Relaxed surfaces of Cs2Sn2Se3 (P213)

Miller indices refer to the conventional cell with roughly a = 10.3 Å. A slab's termination, or an adsorbate's site, needn't be the most stable one. Unless it was free, the lattice is the bulk crystal's, which may come from another functional.

A (100) slab (8 Cs, 12 Se and 8 Sn atoms), relaxed in r2SCAN with the first 10 atoms held:
28
Lattice="10.3791 0 0 0 10.3791 0 0 0 26.0487" pbc="T T F"
Se 4.778 7.483 11.167
Cs 8.53 8.53 11.175
Sn 6.427 3.952 11.787
Se 8.085 1.858 12.613
Cs 4.834 0.355 12.669
Se 2.896 3.332 13.436
Cs 10.024 4.834 13.38
Sn 1.238 1.238 14.262
Cs 3.34 7.039 14.874
Se 9.967 8.085 14.882
Cs 5.666 5.551 8.051
Se 2.202 6.573 8.49
Sn 3.633 8.845 9.012
Se 5.501 2.393 9.728
Sn 8.175 2.094 9.89
Cs 1.823 3.02 9.961
Se 8.507 4.765 10.109
Se 1.703 9.727 10.659
Sn 2.105 7.067 11.096
Sn 7.295 8.501 14.953
Se 6.892 5.841 15.39
Se 3.317 0.424 15.94
Cs 7.012 2.17 16.088
Sn 2.986 3.095 16.159
Se 0.311 2.797 16.321
Sn 8.822 6.724 17.037
Se 7.392 8.995 17.559
Cs 0.476 10.017 17.998

A (201) slab (24 Cs, 36 Se and 24 Sn atoms), relaxed in r2SCAN with the first 44 atoms held:
84
Lattice="10.3791 0 0 0 23.2083 0 0 0 31.8928" pbc="T T F"
Se 1.858 5.299 12.55
Cs 10.024 22.732 12.624
Se 5.601 8.183 12.832
Cs 5.545 11.763 12.942
Se 3.332 17.64 12.919
Sn 8.276 7.903 12.966
Cs 1.849 9.123 13.292
Se 7.483 14.768 13.587
Se 2.294 13.082 13.664
Cs 7.039 18.727 13.959
Se 8.521 10.21 14.333
Cs 0.355 16.087 14.309
Sn 3.086 19.947 14.285
Se 0.412 19.667 14.419
Cs 4.834 5.118 14.627
Se 7.047 22.551 14.701
Cs 3.34 0.827 14.946
Se 8.085 6.487 15.248
Sn 3.952 14.585 15.34
Se 9.967 1.759 15.422
Sn 6.427 8.73 15.446
Sn 7.293 1.82 15.727
Sn 2.103 12.105 16.166
Sn 1.238 5.195 16.447
Se 4.778 12.166 16.471
Se 2.896 7.438 16.644
Sn 9.141 22.548 16.553
Cs 8.53 13.098 16.946
Se 1.858 14.582 17.192
Cs 10.024 8.807 17.266
Se 5.601 17.467 17.473
Se 3.332 3.715 17.56
Sn 8.276 17.186 17.608
Cs 5.545 21.046 17.583
Cs 1.849 18.406 17.934
Se 7.483 0.843 18.229
Se 2.294 22.365 18.306
Cs 7.039 4.802 18.601
Sn 3.086 6.022 18.927
Cs 0.355 2.162 18.951
Se 8.521 19.493 18.974
Se 0.412 5.742 19.061
Se 7.047 8.626 19.343
Cs 4.834 14.402 19.269
Cs 5.732 2.89 8.06
Sn 7.866 22.061 8.529
Se 5.205 22.58 8.525
Cs 1.613 0.156 8.939
Se 2.238 3.684 9.067
Cs 4.78 19.177 9.722
Se 8.352 1.159 9.868
Se 6.606 13.823 10.003
Sn 3.607 5.622 10.498
Cs 2.997 14.799 10.681
Se 9.874 15.773 10.743
Se 7.618 20.767 10.885
Sn 6.159 23.095 11.092
Sn 7.235 16.098 11.19
Se 5.128 3.539 11.496
Sn 2.52 2.863 11.577
Sn 8.832 13.406 11.573
Sn 1.23 19.093 11.857
Se 2.904 21.332 11.986
Cs 8.838 3.958 12.462
Cs 3.648 9.967 19.431
Se 8.094 15.801 19.907
Sn 6.42 18.04 20.036
Sn 3.643 0.519 20.32
Sn 7.71 11.062 20.316
Se 10.317 10.386 20.397
Sn 2.045 21.035 20.702
Sn 0.97 14.039 20.8
Se 2.428 16.367 21.007
Se 4.685 21.36 21.15
Cs 8.187 22.335 21.212
Sn 8.796 8.303 21.394
Se 1.416 0.102 21.89
Se 3.162 12.766 22.025
Cs 9.97 17.956 22.171
Se 7.427 10.241 22.826
Cs 6.803 13.769 22.954
Se 0.015 14.553 23.367
Sn 2.677 15.073 23.364
Cs 0.543 11.035 23.833

A (110) slab (16 Cs, 24 Se and 16 Sn atoms), relaxed in r2SCAN with the first 22 atoms held:
56
Lattice="10.3791 0 0 0 14.6782 0 0 0 30.9017" pbc="T T F"
Se 2.896 9.404 12.594
Cs 0.355 3.67 13.114
Sn 3.952 1.919 13.616
Cs 7.039 6.285 13.616
Cs 10.024 10.506 13.616
Sn 2.103 13.983 13.616
Se 4.778 13.944 13.924
Sn 3.086 7.339 14.311
Se 0.412 7.031 14.35
Cs 8.53 0 14.67
Se 1.858 1.331 15.373
Se 7.047 9.678 15.529
Cs 3.34 11.009 16.232
Sn 8.276 3.67 16.59
Se 5.601 3.978 16.552
Se 9.967 11.743 16.977
Cs 4.834 0.502 17.286
Cs 1.849 4.724 17.286
Sn 9.141 9.09 17.286
Sn 7.293 11.704 17.286
Cs 5.545 7.339 17.788
Se 8.085 1.605 18.308
Se 6.737 3.009 8.24
Cs 3.081 3.583 9.28
Sn 7.915 10.982 9.452
Se 9.985 4.576 9.637
Se 5.236 11.378 9.61
Sn 8.901 2.101 9.671
Cs 4.787 7.915 9.686
Sn 7.335 4.793 10.103
Cs 1.625 12.182 10.227
Cs 5.689 0.132 10.304
Se 7.735 8.98 11.257
Se 2.314 0.98 11.53
Se 8.353 12.751 11.462
Sn 1.197 7.348 11.727
Se 7.499 2.792 11.983
Se 3.321 5.652 12.214
Sn 6.192 11.071 12.205
Se 8.51 5.357 18.688
Sn 1.002 14.616 18.697
Se 2.31 8.217 18.919
Sn 6.386 3.661 19.174
Se 7.503 10.029 19.371
Se 3.164 12.936 19.44
Se 2.546 2.029 19.645
Cs 0.499 10.876 20.597
Cs 6.815 13.505 20.675
Sn 2.146 6.215 20.799
Cs 9.976 3.094 21.215
Sn 3.711 8.907 21.23
Se 4.796 6.433 21.264
Se 0.046 14.309 21.292
Sn 2.725 0.027 21.449
Cs 8.27 7.426 21.622
Se 1.547 7.999 22.662

A (111) slab (16 Cs, 24 Se and 16 Sn atoms), relaxed in r2SCAN with the first 25 atoms held:
56
Lattice="14.6782 0 0 7.3391 12.7117 0 0 0 27.2887" pbc="T T F"
Sn 5.42 1.108 11.324
Sn 11.009 4.14 11.324
Sn 5.589 7.464 11.324
Sn 0 0 11.392
Se 13.073 6.011 11.549
Se 17.614 8.316 11.549
Se 13.347 11.096 11.549
Se 8.073 1.604 12.053
Se 4.692 4.918 12.053
Se 9.252 6.189 12.053
Cs 15.732 3.629 13.106
Cs 9.955 9.985 13.106
Cs 18.348 11.81 13.106
Sn 14.678 8.474 14.182
Se 3.361 0.76 14.673
Se 12.339 2.531 14.673
Se 6.317 9.421 14.673
Cs 7.339 4.237 14.827
Cs 11.511 6.066 14.83
Cs 18.348 6.936 14.83
Cs 14.176 12.422 14.83
Cs 0 0 15.65
Se 14.987 6.268 15.872
Se 12.613 9.311 15.872
Se 16.435 9.845 15.872
Sn 0 0 8.268
Se 6.28 0.886 8.715
Cs 14.176 3.964 8.673
Se 10.771 4.996 8.715
Se 4.966 6.83 8.715
Cs 18.836 10.295 8.673
Cs 11.023 11.165 8.673
Cs 7.339 4.237 9.399
Cs 14.678 8.474 9.788
Se 12.635 0.848 9.851
Se 1.756 1.346 9.851
Se 7.626 10.518 9.851
Sn 17.681 5.909 10.226
Sn 10.955 7.156 10.226
Sn 15.398 12.358 10.226
Sn 10.191 1.745 16.028
Sn 3.755 3.014 16.028
Sn 8.071 7.953 16.028
Sn 3.653 0.181 17.411
Sn 12.695 3.073 17.411
Sn 14.678 8.474 17.38
Sn 5.669 9.457 17.411
Se 5.769 1.957 17.477
Se 10.099 4.017 17.477
Se 6.15 6.737 17.477
Se 11.75 0.574 17.868
Se 1.961 2.249 17.868
Se 8.306 9.889 17.868
Cs 17.599 5.561 18.691
Cs 10.695 7.402 18.691
Cs 15.741 12.461 18.691
